Relaxed surfaces of WNbO5 (Pnma)

Miller indices refer to the conventional cell with roughly a = 7.9 Å, b = 3.9 Å, c = 12.7 Å. A slab's termination, or an adsorbate's site, needn't be the most stable one. Unless it was free, the lattice is the bulk crystal's, which may come from another functional.

A (100) slab with OH added as an adsorbate (1 H, 8 Nb, 41 O and 8 W atoms, net moment 1 μB), relaxed in r2SCAN+U with the first 24 atoms held:
58
Lattice="7.762 0 0 0 12.7313 0 0 0 22.7073" pbc="T T F"
O 2.904 5.033 6.011
O 6.784 5.031 6.01
O 0.963 11.401 6.009
O 4.844 11.399 6.01
W 2.904 5.075 7.693
W 6.784 5.076 7.692
W 0.963 11.441 7.691
W 4.844 11.441 7.692
O 2.904 3.065 7.973
O 6.785 3.066 7.972
O 0.963 5.538 8.041
O 4.844 5.536 8.042
O 0.964 9.432 7.971
O 4.844 9.431 7.971
O 2.904 11.903 8.042
O 6.785 11.904 8.043
O 0.963 0.792 8.056
O 4.844 0.792 8.056
O 2.904 7.157 8.056
O 6.785 7.158 8.055
Nb 2.904 1.295 8.499
Nb 6.785 1.295 8.499
Nb 0.963 7.661 8.498
Nb 4.844 7.661 8.498
O 6.786 4.985 9.939
O 2.904 5.118 10.038
O 0.949 11.372 9.964
O 4.858 11.371 9.965
O 2.904 1.25 10.249
O 0.905 7.781 10.238
O 4.901 7.781 10.238
O 6.785 1.356 10.257
Nb 6.784 5.133 11.674
Nb 0.949 11.429 11.709
Nb 4.856 11.428 11.71
Nb 2.901 5.009 11.869
O 0.889 5.606 12.049
O 4.917 5.606 12.045
O 2.902 7.325 12.041
O 2.897 3.156 12.064
O 6.784 7.189 12.129
O 2.903 11.938 12.133
O 6.784 11.96 12.145
O 0.884 0.873 12.203
O 4.921 0.875 12.201
O 0.959 9.68 12.235
O 4.845 9.68 12.237
O 6.783 3.215 12.268
W 2.902 1.27 12.501
W 6.783 1.373 12.489
W 0.986 7.659 12.465
W 4.819 7.657 12.464
O 2.907 5.208 13.807
O 2.905 1.273 14.184
O 6.783 1.294 14.174
O 0.98 7.678 14.151
O 4.827 7.672 14.151
H 2.922 5.847 14.521

A (100) slab with OH added as an adsorbate (1 H, 8 Nb, 41 O and 8 W atoms, net moment 1 μB), relaxed in r2SCAN+U with the first 24 atoms held:
58
Lattice="7.762 0 0 0 12.7313 0 0 0 22.7073" pbc="T T F"
O 2.904 5.033 6.011
O 6.784 5.031 6.01
O 0.963 11.401 6.009
O 4.844 11.399 6.01
W 2.904 5.075 7.693
W 6.784 5.076 7.692
W 0.963 11.441 7.691
W 4.844 11.441 7.692
O 2.904 3.065 7.973
O 6.785 3.066 7.972
O 0.963 5.538 8.041
O 4.844 5.536 8.042
O 0.964 9.432 7.971
O 4.844 9.431 7.971
O 2.904 11.903 8.042
O 6.785 11.904 8.043
O 0.963 0.792 8.056
O 4.844 0.792 8.056
O 2.904 7.157 8.056
O 6.785 7.158 8.055
Nb 2.904 1.295 8.499
Nb 6.785 1.295 8.499
Nb 0.963 7.661 8.498
Nb 4.844 7.661 8.498
O 6.787 5.007 9.92
O 0.959 11.38 9.966
O 4.844 11.379 9.966
O 2.907 5.062 10.075
O 2.903 1.257 10.244
O 0.921 7.785 10.238
O 4.886 7.788 10.238
O 6.785 1.352 10.261
Nb 6.782 5.108 11.666
Nb 0.965 11.445 11.711
Nb 4.835 11.445 11.711
Nb 2.899 5.132 11.892
O 4.886 5.644 12.045
O 2.891 3.109 12.089
O 0.919 5.641 12.054
O 2.901 7.285 12.052
O 6.781 11.991 12.14
O 1.021 0.872 12.202
O 4.779 0.874 12.201
O 6.78 3.326 12.219
O 6.784 7.233 12.168
O 0.95 9.695 12.241
O 4.852 9.696 12.243
O 2.9 11.941 12.152
W 6.781 1.327 12.494
W 2.899 1.352 12.477
W 0.965 7.679 12.486
W 4.839 7.678 12.483
O 2.917 5.106 13.824
O 2.901 1.349 14.169
O 6.783 1.333 14.175
O 1.009 7.702 14.17
O 4.797 7.695 14.168
H 2.968 5.418 14.728

A (100) slab with OH added as an adsorbate (1 H, 8 Nb, 41 O and 8 W atoms, net moment 1 μB), relaxed in r2SCAN+U with the first 24 atoms held:
58
Lattice="7.762 0 0 0 12.7313 0 0 0 22.7073" pbc="T T F"
O 2.904 5.033 6.011
O 6.784 5.031 6.01
O 0.963 11.401 6.009
O 4.844 11.399 6.01
W 2.904 5.075 7.693
W 6.784 5.076 7.692
W 0.963 11.441 7.691
W 4.844 11.441 7.692
O 2.904 3.065 7.973
O 6.785 3.066 7.972
O 0.963 5.538 8.041
O 4.844 5.536 8.042
O 0.964 9.432 7.971
O 4.844 9.431 7.971
O 2.904 11.903 8.042
O 6.785 11.904 8.043
O 0.963 0.792 8.056
O 4.844 0.792 8.056
O 2.904 7.157 8.056
O 6.785 7.158 8.055
Nb 2.904 1.295 8.499
Nb 6.785 1.295 8.499
Nb 0.963 7.661 8.498
Nb 4.844 7.661 8.498
O 6.808 5.009 9.923
O 0.941 11.352 9.974
O 4.852 11.354 9.954
O 2.916 5.124 10.072
O 2.901 1.246 10.242
O 0.914 7.793 10.239
O 4.884 7.785 10.245
O 6.777 1.348 10.253
Nb 6.812 5.094 11.67
Nb 0.937 11.444 11.711
Nb 4.846 11.433 11.699
Nb 2.924 4.944 11.889
O 0.946 5.681 12.045
O 4.917 5.655 12.027
O 0.949 0.787 12.147
O 2.903 3.124 12.096
O 2.845 7.576 12.111
O 2.874 11.855 12.145
O 6.787 11.937 12.149
O 4.838 0.797 12.174
O 6.804 3.321 12.208
O 6.844 7.286 12.188
O 0.862 9.629 12.275
O 4.887 9.683 12.253
W 2.894 1.214 12.522
W 6.775 1.305 12.497
W 1.014 7.703 12.453
W 4.857 7.669 12.462
O 2.944 5.308 13.788
O 1.018 7.653 14.142
O 4.814 7.661 14.147
O 2.876 1.256 14.205
O 6.79 1.363 14.178
H 2.996 5.943 14.505

A (100) slab with O added as an adsorbate (8 Nb, 41 O and 8 W atoms), relaxed in r2SCAN+U with the first 24 atoms held:
57
Lattice="7.762 0 0 0 12.7313 0 0 0 22.7073" pbc="T T F"
O 2.904 5.033 6.011
O 6.784 5.031 6.01
O 0.963 11.401 6.009
O 4.844 11.399 6.01
W 2.904 5.075 7.693
W 6.784 5.076 7.692
W 0.963 11.441 7.691
W 4.844 11.441 7.692
O 2.904 3.065 7.973
O 6.785 3.066 7.972
O 0.963 5.538 8.041
O 4.844 5.536 8.042
O 0.964 9.432 7.971
O 4.844 9.431 7.971
O 2.904 11.903 8.042
O 6.785 11.904 8.043
O 0.963 0.792 8.056
O 4.844 0.792 8.056
O 2.904 7.157 8.056
O 6.785 7.158 8.055
Nb 2.904 1.295 8.499
Nb 6.785 1.295 8.499
Nb 0.963 7.661 8.498
Nb 4.844 7.661 8.498
O 6.781 5.014 9.947
O 0.952 11.355 9.944
O 4.856 11.353 9.944
O 2.899 5.014 9.982
O 0.956 7.759 10.246
O 4.851 7.755 10.246
O 2.905 1.346 10.256
O 6.786 1.355 10.251
Nb 6.782 5.087 11.692
Nb 0.942 11.428 11.692
Nb 4.867 11.427 11.692
Nb 2.902 5.225 11.757
O 2.906 3.192 12.063
O 4.865 5.645 12.093
O 0.936 5.651 12.086
O 2.901 7.268 12.144
O 2.905 11.872 12.142
O 6.786 11.934 12.148
O 0.956 0.785 12.159
O 4.853 0.784 12.158
O 6.783 3.316 12.221
O 6.784 7.237 12.169
O 0.929 9.675 12.259
O 4.878 9.673 12.257
W 2.905 1.163 12.509
W 6.786 1.293 12.503
W 0.936 7.694 12.522
W 4.869 7.69 12.524
O 2.867 4.008 13.302
O 2.907 1.28 14.185
O 6.785 1.351 14.183
O 0.96 7.695 14.204
O 4.843 7.695 14.206

A (100) slab with O added as an adsorbate (8 Nb, 41 O and 8 W atoms, net moment 2 μB), relaxed in r2SCAN+U with the first 24 atoms held:
57
Lattice="7.762 0 0 0 12.7313 0 0 0 22.7073" pbc="T T F"
O 2.904 5.033 6.011
O 6.784 5.031 6.01
O 0.963 11.401 6.009
O 4.844 11.399 6.01
W 2.904 5.075 7.693
W 6.784 5.076 7.692
W 0.963 11.441 7.691
W 4.844 11.441 7.692
O 2.904 3.065 7.973
O 6.785 3.066 7.972
O 0.963 5.538 8.041
O 4.844 5.536 8.042
O 0.964 9.432 7.971
O 4.844 9.431 7.971
O 2.904 11.903 8.042
O 6.785 11.904 8.043
O 0.963 0.792 8.056
O 4.844 0.792 8.056
O 2.904 7.157 8.056
O 6.785 7.158 8.055
Nb 2.904 1.295 8.499
Nb 6.785 1.295 8.499
Nb 0.963 7.661 8.498
Nb 4.844 7.661 8.498
O 2.905 5.041 9.936
O 0.967 11.4 9.961
O 4.835 11.398 9.961
O 6.791 4.97 10.051
O 6.784 1.25 10.241
O 0.962 7.787 10.241
O 4.847 7.784 10.242
O 2.902 1.367 10.258
Nb 2.904 5.14 11.681
Nb 0.953 11.486 11.705
Nb 4.847 11.484 11.706
Nb 6.785 5.25 11.842
O 6.764 3.115 12.024
O 1.014 5.71 12.072
O 4.795 5.706 12.079
O 2.9 12.023 12.14
O 6.781 11.96 12.143
O 0.902 0.893 12.197
O 4.893 0.889 12.197
O 2.9 3.361 12.215
O 2.905 7.307 12.15
O 6.785 7.294 12.152
O 0.981 9.736 12.245
O 4.822 9.734 12.246
W 2.898 1.354 12.498
W 6.778 1.382 12.469
W 0.989 7.738 12.514
W 4.82 7.737 12.516
O 6.811 4.56 13.661
O 2.9 1.37 14.176
O 6.779 1.388 14.158
O 0.969 7.757 14.195
O 4.841 7.758 14.197

A (100) slab with O2H added as an adsorbate (1 H, 8 Nb, 42 O and 8 W atoms, net moment 1 μB), relaxed in r2SCAN+U with the first 24 atoms held:
59
Lattice="7.762 0 0 0 12.7313 0 0 0 22.7073" pbc="T T F"
O 2.904 5.033 6.011
O 6.784 5.031 6.01
O 0.963 11.401 6.009
O 4.844 11.399 6.01
W 2.904 5.075 7.693
W 6.784 5.076 7.692
W 0.963 11.441 7.691
W 4.844 11.441 7.692
O 2.904 3.065 7.973
O 6.785 3.066 7.972
O 0.963 5.538 8.041
O 4.844 5.536 8.042
O 0.964 9.432 7.971
O 4.844 9.431 7.971
O 2.904 11.903 8.042
O 6.785 11.904 8.043
O 0.963 0.792 8.056
O 4.844 0.792 8.056
O 2.904 7.157 8.056
O 6.785 7.158 8.055
Nb 2.904 1.295 8.499
Nb 6.785 1.295 8.499
Nb 0.963 7.661 8.498
Nb 4.844 7.661 8.498
O 6.79 5.014 9.947
O 2.903 5.048 9.998
O 0.961 11.379 9.955
O 4.85 11.365 9.964
O 2.904 1.327 10.245
O 6.786 1.358 10.249
O 0.938 7.743 10.244
O 4.862 7.746 10.253
Nb 6.791 5.078 11.697
Nb 4.849 11.445 11.711
Nb 0.965 11.45 11.704
Nb 2.901 5.062 11.765
O 0.947 5.602 12.127
O 4.863 5.599 12.112
O 2.903 7.246 12.099
O 0.965 0.831 12.169
O 4.847 0.826 12.163
O 2.907 3.257 12.168
O 6.785 3.309 12.229
O 6.78 7.223 12.18
O 0.96 9.682 12.233
O 2.908 11.933 12.151
O 6.786 11.947 12.154
O 4.858 9.669 12.257
W 2.908 1.288 12.516
W 6.786 1.299 12.515
W 0.971 7.677 12.495
W 4.838 7.669 12.459
O 2.911 1.335 14.198
O 6.781 1.344 14.197
O 2.782 5.034 14.195
O 4.725 7.605 14.167
O 1.013 7.712 14.18
H 3.776 6.501 14.833
O 3.217 5.747 15.209

A (100) slab with O2H added as an adsorbate (1 H, 8 Nb, 42 O and 8 W atoms, net moment 1 μB), relaxed in r2SCAN+U with the first 24 atoms held:
59
Lattice="7.762 0 0 0 12.7313 0 0 0 22.7073" pbc="T T F"
O 2.904 5.033 6.011
O 6.784 5.031 6.01
O 0.963 11.401 6.009
O 4.844 11.399 6.01
W 2.904 5.075 7.693
W 6.784 5.076 7.692
W 0.963 11.441 7.691
W 4.844 11.441 7.692
O 2.904 3.065 7.973
O 6.785 3.066 7.972
O 0.963 5.538 8.041
O 4.844 5.536 8.042
O 0.964 9.432 7.971
O 4.844 9.431 7.971
O 2.904 11.903 8.042
O 6.785 11.904 8.043
O 0.963 0.792 8.056
O 4.844 0.792 8.056
O 2.904 7.157 8.056
O 6.785 7.158 8.055
Nb 2.904 1.295 8.499
Nb 6.785 1.295 8.499
Nb 0.963 7.661 8.498
Nb 4.844 7.661 8.498
O 6.815 5.013 9.941
O 2.923 5.093 10.022
O 0.941 11.36 9.973
O 4.846 11.36 9.956
O 2.904 1.244 10.242
O 0.91 7.777 10.242
O 4.869 7.794 10.246
O 6.772 1.348 10.252
Nb 6.769 5.094 11.688
Nb 4.836 11.44 11.701
Nb 0.935 11.463 11.709
Nb 2.856 4.971 11.843
O 4.878 5.666 11.993
O 0.939 0.798 12.138
O 2.85 3.146 12.064
O 0.932 5.669 12.112
O 2.812 7.54 12.129
O 2.866 11.871 12.149
O 6.779 11.937 12.148
O 4.828 0.806 12.179
O 6.766 3.32 12.214
O 6.828 7.29 12.189
O 4.848 9.686 12.247
O 0.86 9.641 12.271
W 2.883 1.241 12.514
W 6.764 1.308 12.502
W 0.978 7.728 12.476
W 4.826 7.67 12.462
O 3.043 5.273 13.798
O 4.827 7.684 14.148
O 2.861 1.287 14.197
O 6.8 1.35 14.183
O 0.966 7.703 14.162
O 4.142 4.952 14.628
H 4.181 5.736 15.199

A (100) slab with O2H added as an adsorbate (1 H, 8 Nb, 42 O and 8 W atoms, net moment 1 μB), relaxed in r2SCAN+U with the first 24 atoms held:
59
Lattice="7.762 0 0 0 12.7313 0 0 0 22.7073" pbc="T T F"
O 2.904 5.033 6.011
O 6.784 5.031 6.01
O 0.963 11.401 6.009
O 4.844 11.399 6.01
W 2.904 5.075 7.693
W 6.784 5.076 7.692
W 0.963 11.441 7.691
W 4.844 11.441 7.692
O 2.904 3.065 7.973
O 6.785 3.066 7.972
O 0.963 5.538 8.041
O 4.844 5.536 8.042
O 0.964 9.432 7.971
O 4.844 9.431 7.971
O 2.904 11.903 8.042
O 6.785 11.904 8.043
O 0.963 0.792 8.056
O 4.844 0.792 8.056
O 2.904 7.157 8.056
O 6.785 7.158 8.055
Nb 2.904 1.295 8.499
Nb 6.785 1.295 8.499
Nb 0.963 7.661 8.498
Nb 4.844 7.661 8.498
O 6.826 5.015 9.915
O 4.869 11.334 9.968
O 0.948 11.368 9.965
O 2.882 5.098 10.095
O 2.907 1.231 10.24
O 0.933 7.809 10.235
O 4.876 7.788 10.248
O 6.779 1.356 10.253
Nb 6.864 5.117 11.66
Nb 4.87 11.438 11.711
Nb 0.953 11.453 11.703
Nb 3.022 4.913 11.898
O 0.979 5.722 12.005
O 4.935 5.676 11.998
O 2.971 3.098 12.078
O 2.872 7.648 12.148
O 2.895 11.848 12.141
O 6.808 11.952 12.148
O 0.97 0.797 12.152
O 4.86 0.791 12.174
O 6.84 3.345 12.212
O 6.851 7.292 12.158
O 0.866 9.648 12.255
O 4.916 9.69 12.311
W 1.037 7.715 12.449
W 2.917 1.2 12.532
W 6.798 1.32 12.496
W 4.883 7.691 12.454
O 2.511 5.328 13.803
O 4.84 7.497 14.136
O 0.96 7.705 14.133
O 2.897 1.236 14.214
O 6.798 1.379 14.176
O 3.742 4.674 14.191
H 4.261 5.443 14.497

A (100) slab with O2H added as an adsorbate (1 H, 8 Nb, 42 O and 8 W atoms, net moment 1 μB), relaxed in r2SCAN+U with the first 24 atoms held:
59
Lattice="7.762 0 0 0 12.7313 0 0 0 22.7073" pbc="T T F"
O 2.904 5.033 6.011
O 6.784 5.031 6.01
O 0.963 11.401 6.009
O 4.844 11.399 6.01
W 2.904 5.075 7.693
W 6.784 5.076 7.692
W 0.963 11.441 7.691
W 4.844 11.441 7.692
O 2.904 3.065 7.973
O 6.785 3.066 7.972
O 0.963 5.538 8.041
O 4.844 5.536 8.042
O 0.964 9.432 7.971
O 4.844 9.431 7.971
O 2.904 11.903 8.042
O 6.785 11.904 8.043
O 0.963 0.792 8.056
O 4.844 0.792 8.056
O 2.904 7.157 8.056
O 6.785 7.158 8.055
Nb 2.904 1.295 8.499
Nb 6.785 1.295 8.499
Nb 0.963 7.661 8.498
Nb 4.844 7.661 8.498
O 6.778 5.01 9.916
O 0.96 11.37 9.945
O 4.88 11.341 9.986
O 2.861 5.108 10.096
O 2.909 1.232 10.24
O 0.941 7.804 10.24
O 4.887 7.799 10.242
O 6.795 1.352 10.253
Nb 6.816 5.11 11.661
Nb 0.977 11.444 11.691
Nb 4.889 11.455 11.721
Nb 2.983 4.923 11.9
O 0.925 5.683 11.996
O 4.891 5.694 12.038
O 4.875 0.786 12.149
O 2.98 3.103 12.073
O 2.996 7.577 12.144
O 2.951 11.855 12.145
O 0.985 0.808 12.176
O 6.807 3.338 12.21
O 6.745 7.295 12.154
O 0.95 9.696 12.228
O 6.799 11.947 12.151
O 4.966 9.638 12.324
W 2.932 1.209 12.531
W 6.815 1.319 12.496
W 0.975 7.678 12.465
W 4.826 7.725 12.455
O 2.427 5.311 13.802
O 4.839 7.553 14.143
O 0.925 7.745 14.143
O 2.936 1.252 14.213
O 6.786 1.381 14.176
O 3.654 4.675 14.228
H 4.148 5.44 14.574

A (100) slab with O2H added as an adsorbate (1 H, 8 Nb, 42 O and 8 W atoms, net moment 1 μB), relaxed in r2SCAN+U with the first 24 atoms held:
59
Lattice="7.762 0 0 0 12.7313 0 0 0 22.7073" pbc="T T F"
O 2.904 5.033 6.011
O 6.784 5.031 6.01
O 0.963 11.401 6.009
O 4.844 11.399 6.01
W 2.904 5.075 7.693
W 6.784 5.076 7.692
W 0.963 11.441 7.691
W 4.844 11.441 7.692
O 2.904 3.065 7.973
O 6.785 3.066 7.972
O 0.963 5.538 8.041
O 4.844 5.536 8.042
O 0.964 9.432 7.971
O 4.844 9.431 7.971
O 2.904 11.903 8.042
O 6.785 11.904 8.043
O 0.963 0.792 8.056
O 4.844 0.792 8.056
O 2.904 7.157 8.056
O 6.785 7.158 8.055
Nb 2.904 1.295 8.499
Nb 6.785 1.295 8.499
Nb 0.963 7.661 8.498
Nb 4.844 7.661 8.498
O 6.823 4.992 9.954
O 2.918 5.083 10.02
O 0.931 11.386 9.964
O 4.838 11.372 9.97
O 2.903 1.247 10.248
O 0.905 7.762 10.24
O 4.879 7.806 10.237
O 6.771 1.36 10.255
Nb 6.74 5.143 11.686
Nb 0.919 11.449 11.709
Nb 4.82 11.439 11.715
Nb 2.82 5.043 11.838
O 4.888 5.644 11.939
O 2.766 3.174 12.026
O 6.765 7.204 12.127
O 2.86 7.321 12.064
O 2.87 11.957 12.135
O 6.747 11.97 12.149
O 0.847 0.881 12.202
O 4.887 0.895 12.198
O 0.876 5.613 12.151
O 0.925 9.697 12.23
O 4.801 9.689 12.244
O 6.747 3.227 12.269
W 2.855 1.302 12.49
W 6.741 1.385 12.495
W 0.948 7.687 12.494
W 4.789 7.662 12.452
O 3.213 5.139 13.776
O 4.835 7.642 14.142
O 2.884 1.314 14.173
O 6.753 1.303 14.179
O 0.928 7.739 14.176
O 4.33 4.813 14.57
H 4.447 5.64 15.062

A (100) slab with O2H added as an adsorbate (1 H, 8 Nb, 42 O and 8 W atoms, net moment 1 μB), relaxed in r2SCAN+U with the first 24 atoms held:
59
Lattice="7.762 0 0 0 12.7313 0 0 0 22.7073" pbc="T T F"
O 2.904 5.033 6.011
O 6.784 5.031 6.01
O 0.963 11.401 6.009
O 4.844 11.399 6.01
W 2.904 5.075 7.693
W 6.784 5.076 7.692
W 0.963 11.441 7.691
W 4.844 11.441 7.692
O 2.904 3.065 7.973
O 6.785 3.066 7.972
O 0.963 5.538 8.041
O 4.844 5.536 8.042
O 0.964 9.432 7.971
O 4.844 9.431 7.971
O 2.904 11.903 8.042
O 6.785 11.904 8.043
O 0.963 0.792 8.056
O 4.844 0.792 8.056
O 2.904 7.157 8.056
O 6.785 7.158 8.055
Nb 2.904 1.295 8.499
Nb 6.785 1.295 8.499
Nb 0.963 7.661 8.498
Nb 4.844 7.661 8.498
O 6.753 4.999 9.893
O 0.995 11.39 9.957
O 4.889 11.363 9.97
O 2.926 1.266 10.243
O 2.823 4.987 10.154
O 0.973 7.823 10.234
O 4.832 7.779 10.242
O 6.803 1.352 10.259
Nb 6.802 5.109 11.64
Nb 4.903 11.445 11.715
Nb 1.034 11.461 11.703
Nb 2.935 5.134 11.939
O 0.885 5.715 11.931
O 3.17 3.092 12.12
O 4.912 5.663 12.057
O 6.782 7.292 12.119
O 2.968 11.936 12.14
O 6.858 11.996 12.141
O 4.861 0.828 12.211
O 1.096 0.903 12.194
O 6.838 3.333 12.2
O 2.922 7.23 12.168
O 1.008 9.712 12.23
O 4.906 9.694 12.278
W 6.856 1.331 12.494
W 2.991 1.351 12.488
W 0.958 7.693 12.475
W 4.874 7.691 12.5
O 2.077 4.835 13.743
O 2.963 1.319 14.178
O 6.844 1.352 14.174
O 3.446 4.744 14.198
O 4.82 7.621 14.19
O 0.942 7.725 14.159
H 3.56 5.581 14.683

A (100) slab (8 Nb, 40 O and 8 W atoms), relaxed in r2SCAN+U with the first 24 atoms held:
56
Lattice="7.762 0 0 0 12.7313 0 0 0 22.7073" pbc="T T F"
O 2.904 5.033 6.011
O 6.784 5.031 6.01
O 0.963 11.401 6.009
O 4.844 11.399 6.01
W 2.904 5.075 7.693
W 6.784 5.076 7.692
W 0.963 11.441 7.691
W 4.844 11.441 7.692
O 2.904 3.065 7.973
O 6.785 3.066 7.972
O 0.963 5.538 8.041
O 4.844 5.536 8.042
O 0.964 9.432 7.971
O 4.844 9.431 7.971
O 2.904 11.903 8.042
O 6.785 11.904 8.043
O 0.963 0.792 8.056
O 4.844 0.792 8.056
O 2.904 7.157 8.056
O 6.785 7.158 8.055
Nb 2.904 1.295 8.499
Nb 6.785 1.295 8.499
Nb 0.963 7.661 8.498
Nb 4.844 7.661 8.498
O 2.904 5.012 9.961
O 6.785 5.012 9.961
O 0.963 11.377 9.961
O 4.845 11.377 9.961
O 2.904 1.36 10.248
O 6.785 1.361 10.248
O 0.964 7.727 10.247
O 4.844 7.726 10.248
Nb 2.905 5.078 11.711
Nb 6.785 5.078 11.71
Nb 0.963 11.444 11.71
Nb 4.845 11.444 11.71
O 0.964 0.835 12.167
O 4.845 0.835 12.166
O 2.904 3.306 12.237
O 6.785 3.306 12.236
O 0.964 5.581 12.153
O 4.845 5.581 12.153
O 2.904 7.201 12.167
O 6.786 7.201 12.166
O 0.964 9.672 12.237
O 4.845 9.672 12.237
O 2.904 11.946 12.153
O 6.785 11.946 12.153
W 2.904 1.297 12.517
W 6.785 1.297 12.517
W 0.964 7.663 12.517
W 4.845 7.663 12.517
O 2.905 1.338 14.199
O 6.786 1.339 14.199
O 0.963 7.704 14.199
O 4.847 7.704 14.198
